Relaxed structures from a DFT study of EtCp adsorbed on Al/Ni-terminated NiAl(110)

They can include metastable forms and reference structures, such as a clean host or a free molecule. Learned potentials proposed many of the starting structures, and made any amorphous part.

A slab (Al32C7H9Ni32), relaxed in rev-vdW-DF2 with the first 32 atoms held:
80
Lattice="9.9787 0 0 -3.3262 9.408 0 0 0 25" pbc="T T F"
Ni 0 0 6
Al 2.495 0 6
Ni 4.989 0 6
Al 7.484 0 6
Al -0.832 2.352 6
Ni 1.663 2.352 6
Al 4.158 2.352 6
Ni 6.652 2.352 6
Ni -1.663 4.704 6
Al 0.832 4.704 6
Ni 3.326 4.704 6
Al 5.821 4.704 6
Al -2.495 7.056 6
Ni 0 7.056 6
Al 2.495 7.056 6
Ni 4.989 7.056 6
Al 0.832 1.176 8.037
Ni 3.326 1.176 8.037
Al 5.821 1.176 8.037
Ni 8.316 1.176 8.037
Ni 0 3.528 8.037
Al 2.495 3.528 8.037
Ni 4.989 3.528 8.037
Al 7.484 3.528 8.037
Al -0.832 5.88 8.037
Ni 1.663 5.88 8.037
Al 4.158 5.88 8.037
Ni 6.653 5.88 8.037
Ni -1.663 8.232 8.037
Al 0.832 8.232 8.037
Ni 3.326 8.232 8.037
Al 5.821 8.232 8.037
Al 2.487 0.003 10.043
Ni 4.975 0 10.02
Al 7.474 0.006 10.034
Ni 9.975 0.006 10.019
Ni 1.65 2.346 10.014
Al 9.136 2.353 10.04
Al 0.824 4.708 10.028
Ni -0.003 7.068 10.017
Al 2.482 7.067 10.043
Al 4.159 2.37 10.094
Ni 6.636 2.385 10.087
Ni 3.339 4.701 10.056
Al 5.819 4.712 10.118
Ni 8.283 4.709 10.073
Ni 4.999 7.052 10.058
Al 7.473 7.056 10.081
Ni -0.013 3.539 11.943
Ni 3.282 1.149 11.976
Ni 8.296 1.174 11.954
Ni 1.635 5.886 11.96
Ni 3.315 8.248 11.975
Ni -1.656 8.276 11.98
Al 5.793 1.151 12.094
Al 2.429 3.514 12.1
Ni 4.948 3.563 12.145
Al -0.822 5.915 12.086
Al 4.079 5.926 12.081
Ni 6.645 5.945 12.123
Al 5.809 8.287 12.125
Al 0.803 1.19 12.161
Al 7.529 3.497 12.203
Al 0.825 8.235 12.174
C 5.107 4.835 14.062
C 5.419 3.437 14.235
C 6.342 5.601 14.249
H 4.133 5.247 14.356
H 4.692 2.686 14.543
H -0.744 5.722 14.536
C 6.827 3.364 14.58
H 6.328 6.625 14.626
C 7.359 4.665 14.658
H -0.147 3.268 14.776
H 7.339 2.454 14.887
C -1.295 5.058 15.237
C -0.391 3.901 15.645
H 0.556 4.279 16.056
H -1.504 5.707 16.108
H -0.867 3.269 16.41

A slab (Al32C7H9Ni32), relaxed in rev-vdW-DF2 with the first 32 atoms held:
80
Lattice="9.9787 0 0 -3.3262 9.408 0 0 0 25" pbc="T T F"
Ni 0 0 6
Al 2.495 0 6
Ni 4.989 0 6
Al 7.484 0 6
Al -0.832 2.352 6
Ni 1.663 2.352 6
Al 4.158 2.352 6
Ni 6.652 2.352 6
Ni -1.663 4.704 6
Al 0.832 4.704 6
Ni 3.326 4.704 6
Al 5.821 4.704 6
Al -2.495 7.056 6
Ni 0 7.056 6
Al 2.495 7.056 6
Ni 4.989 7.056 6
Al 0.832 1.176 8.037
Ni 3.326 1.176 8.037
Al 5.821 1.176 8.037
Ni 8.316 1.176 8.037
Ni 0 3.528 8.037
Al 2.495 3.528 8.037
Ni 4.989 3.528 8.037
Al 7.484 3.528 8.037
Al -0.832 5.88 8.037
Ni 1.663 5.88 8.037
Al 4.158 5.88 8.037
Ni 6.653 5.88 8.037
Ni -1.663 8.232 8.037
Al 0.832 8.232 8.037
Ni 3.326 8.232 8.037
Al 5.821 8.232 8.037
Ni 0.004 0.019 10.011
Al 2.49 0.003 10.04
Ni 1.647 2.342 10.011
Al 4.146 2.357 10.026
Ni 6.655 2.371 10.007
Al 9.141 2.357 10.038
Al 5.809 4.712 10.041
Ni 8.299 4.695 10.007
Al 7.476 7.066 10.026
Al 7.477 0.003 10.084
Al 0.826 4.709 10.084
Ni 3.306 4.737 10.092
Ni 0.009 7.044 10.062
Ni 4.951 7.064 10.092
Ni 1.677 9.403 10.062
Al 2.488 7.061 10.156
Ni 4.966 3.519 11.939
Ni 6.654 5.905 11.939
Ni 3.314 1.181 11.959
Ni 8.338 1.24 11.978
Ni -0.052 3.486 11.978
Ni -1.672 8.242 11.959
Al 5.818 1.259 12.097
Al 2.463 3.482 12.087
Al -0.91 5.855 12.097
Al 0.793 8.259 12.094
Al 5.854 8.277 12.087
Al 0.831 1.176 12.182
Al 7.453 3.55 12.169
Ni 1.538 5.83 12.159
Al 4.2 5.851 12.178
Ni 3.33 8.368 12.159
C 1.444 6.889 14.064
C 2.3 8.103 14.062
C 2.317 5.753 14.162
C 3.663 7.664 14.16
C 3.71 6.201 14.251
H 0.438 6.898 14.487
H 1.953 9.048 14.486
H 1.991 4.794 14.57
H 4.457 8.293 14.568
H 4.705 4.423 14.94
H 5.721 5.858 14.933
C 4.702 5.504 15.166
C 4.386 5.735 16.649
H 3.385 5.356 16.907
H 4.413 6.806 16.899
H 5.118 5.22 17.288

A slab (Al32C7H9Ni32), relaxed in rev-vdW-DF2 with the first 32 atoms held:
80
Lattice="9.9787 0 0 -3.3262 9.408 0 0 0 25" pbc="T T F"
Ni 0 0 6
Al 2.495 0 6
Ni 4.989 0 6
Al 7.484 0 6
Al -0.832 2.352 6
Ni 1.663 2.352 6
Al 4.158 2.352 6
Ni 6.652 2.352 6
Ni -1.663 4.704 6
Al 0.832 4.704 6
Ni 3.326 4.704 6
Al 5.821 4.704 6
Al -2.495 7.056 6
Ni 0 7.056 6
Al 2.495 7.056 6
Ni 4.989 7.056 6
Al 0.832 1.176 8.037
Ni 3.326 1.176 8.037
Al 5.821 1.176 8.037
Ni 8.316 1.176 8.037
Ni 0 3.528 8.037
Al 2.495 3.528 8.037
Ni 4.989 3.528 8.037
Al 7.484 3.528 8.037
Al -0.832 5.88 8.037
Ni 1.663 5.88 8.037
Al 4.158 5.88 8.037
Ni 6.653 5.88 8.037
Ni -1.663 8.232 8.037
Al 0.832 8.232 8.037
Ni 3.326 8.232 8.037
Al 5.821 8.232 8.037
Ni 0.018 0.011 10.007
Al -0.826 2.35 10.038
Ni 1.66 2.334 10.011
Al 0.842 4.694 10.027
Al 2.507 7.047 10.043
Ni 0.017 7.063 10.007
Al -0.826 9.403 10.038
Ni 1.658 9.387 10.004
Al 4.17 9.401 10.027
Al 4.164 2.349 10.081
Ni 6.638 2.36 10.061
Ni 3.368 4.698 10.095
Ni 8.308 4.717 10.063
Al -2.49 7.05 10.085
Ni 5.007 7.019 10.099
Al 5.83 4.702 10.156
Ni 1.663 5.857 11.941
Ni 3.35 8.237 11.945
Ni 3.306 1.112 11.975
Ni 8.331 1.17 11.953
Ni 0.012 3.518 11.959
Ni -1.61 8.274 11.979
Al 5.825 1.094 12.085
Al 2.466 3.484 12.088
Al 7.527 3.498 12.092
Al -0.754 5.904 12.099
Al 5.86 8.279 12.081
Al 0.834 1.176 12.182
Ni 4.991 3.395 12.152
Al 4.114 5.908 12.201
Ni 6.775 5.93 12.166
Al 0.859 8.209 12.165
C 6.034 3.644 14.042
C 4.665 4.072 14.136
C 6.878 4.867 14.062
C 5.997 5.993 14.183
C 4.606 5.536 14.271
H 6.385 2.702 14.469
H 7.886 4.86 14.481
H 3.495 8.159 14.475
H 3.885 3.436 14.562
H 6.327 6.951 14.586
H 2.591 5.836 14.956
C 3.611 6.129 15.262
C 3.678 7.642 15.434
H 4.659 7.973 15.809
H 2.914 7.982 16.149
H 3.79 5.646 16.244

A slab (Al32C7H9Ni32), relaxed in rev-vdW-DF2 with the first 32 atoms held:
80
Lattice="9.9787 0 0 -3.3262 9.408 0 0 0 25" pbc="T T F"
Ni 0 0 6
Al 2.495 0 6
Ni 4.989 0 6
Al 7.484 0 6
Al -0.832 2.352 6
Ni 1.663 2.352 6
Al 4.158 2.352 6
Ni 6.652 2.352 6
Ni -1.663 4.704 6
Al 0.832 4.704 6
Ni 3.326 4.704 6
Al 5.821 4.704 6
Al -2.495 7.056 6
Ni 0 7.056 6
Al 2.495 7.056 6
Ni 4.989 7.056 6
Al 0.832 1.176 8.037
Ni 3.326 1.176 8.037
Al 5.821 1.176 8.037
Ni 8.316 1.176 8.037
Ni 0 3.528 8.037
Al 2.495 3.528 8.037
Ni 4.989 3.528 8.037
Al 7.484 3.528 8.037
Al -0.832 5.88 8.037
Ni 1.663 5.88 8.037
Al 4.158 5.88 8.037
Ni 6.653 5.88 8.037
Ni -1.663 8.232 8.037
Al 0.832 8.232 8.037
Ni 3.326 8.232 8.037
Al 5.821 8.232 8.037
Al 7.471 0.01 10.027
Ni 6.655 2.371 10.009
Al 9.141 2.355 10.038
Al 0.819 4.71 10.025
Ni 3.329 4.726 10.006
Al 5.814 4.71 10.035
Ni 8.298 4.696 10.008
Ni 4.971 7.05 10.006
Al 2.484 7.066 10.042
Ni 4.943 0.005 10.1
Ni 1.677 2.348 10.062
Al 4.151 2.357 10.08
Ni -0.017 7.094 10.09
Al 7.478 7.065 10.087
Ni -3.322 9.396 10.063
Al 2.482 0.002 10.163
Ni 1.638 5.875 11.94
Ni 3.321 8.26 11.943
Ni 8.304 1.188 11.958
Ni -0.016 3.533 11.955
Ni 5.01 3.597 11.975
Ni 6.595 5.837 11.974
Al 0.791 1.201 12.093
Al 5.849 1.224 12.086
Ni 3.323 1.326 12.149
Al 2.488 3.618 12.092
Al -0.864 5.837 12.073
Al 5.737 8.208 12.099
Al 7.481 3.528 12.177
Al 4.124 5.906 12.171
Ni -1.806 8.174 12.184
Al 0.871 8.196 12.191
C 2.283 1.067 14.047
C -1.898 9.256 14.071
C 3.646 0.634 14.153
C -1.044 8.109 14.229
C 0.346 8.582 14.234
H 1.936 2.013 14.467
H -2.901 9.282 14.504
H 4.439 1.263 14.557
H -0.801 6.029 14.745
H 7.5 6.585 14.738
H 1.113 8.061 14.812
C -1.453 6.883 15.011
C -1.356 7.129 16.525
H -0.331 7.394 16.823
H -2.021 7.95 16.831
H -1.65 6.226 17.078

A slab (Al32C7H9Ni32), relaxed in rev-vdW-DF2 with the first 32 atoms held:
80
Lattice="9.9787 0 0 -3.3262 9.408 0 0 0 25" pbc="T T F"
Ni 0 0 6
Al 2.495 0 6
Ni 4.989 0 6
Al 7.484 0 6
Al -0.832 2.352 6
Ni 1.663 2.352 6
Al 4.158 2.352 6
Ni 6.652 2.352 6
Ni -1.663 4.704 6
Al 0.832 4.704 6
Ni 3.326 4.704 6
Al 5.821 4.704 6
Al -2.495 7.056 6
Ni 0 7.056 6
Al 2.495 7.056 6
Ni 4.989 7.056 6
Al 0.832 1.176 8.037
Ni 3.326 1.176 8.037
Al 5.821 1.176 8.037
Ni 8.316 1.176 8.037
Ni 0 3.528 8.037
Al 2.495 3.528 8.037
Ni 4.989 3.528 8.037
Al 7.484 3.528 8.037
Al -0.832 5.88 8.037
Ni 1.663 5.88 8.037
Al 4.158 5.88 8.037
Ni 6.653 5.88 8.037
Ni -1.663 8.232 8.037
Al 0.832 8.232 8.037
Ni 3.326 8.232 8.037
Al 5.821 8.232 8.037
Al 2.498 0.003 10.042
Ni 1.66 2.355 10.05
Al 4.169 2.35 10.04
Ni -1.65 4.706 10.012
Al 0.845 4.714 10.037
Ni 3.34 4.696 10.024
Al 5.828 4.695 10.042
Al 2.489 7.041 10.035
Ni 0.001 7.056 10.025
Ni 4.987 7.06 10.047
Al 7.482 7.053 10.044
Ni 1.663 9.395 10.011
Al 7.497 -0.001 10.088
Ni 9.97 0.001 10.143
Ni 6.679 2.332 10.062
Al 9.15 2.337 10.089
Ni -1.659 8.229 11.944
Ni 3.282 8.168 11.949
Ni 3.342 1.182 11.961
Ni 5.006 3.516 11.974
Ni 0.05 3.588 11.952
Ni 1.667 5.88 11.981
Ni 6.652 5.872 11.963
Al 5.793 1.151 12.101
Ni 8.313 1.155 12.105
Al 7.492 3.561 12.1
Al -0.832 5.886 12.145
Al 0.891 1.186 12.213
Al 2.527 3.537 12.154
Al 4.162 5.856 12.151
Al 0.824 8.231 12.156
Al 5.818 8.185 12.25
C 8.53 0.823 14.263
C -0.252 1.603 14.417
H -0.213 2.693 14.422
H 7.536 1.218 14.479
H -1.462 7.407 14.646
C 5.575 8.86 14.583
C 0.813 0.733 14.752
H 6.421 6.025 14.803
H 4.852 8.069 14.788
C -3.032 8.822 14.911
H 1.838 1.036 14.964
C -2.237 7.651 15.401
C 6.92 6.405 15.711
H 7.564 5.599 16.091
H -1.675 7.973 16.295
H 6.147 6.61 16.467
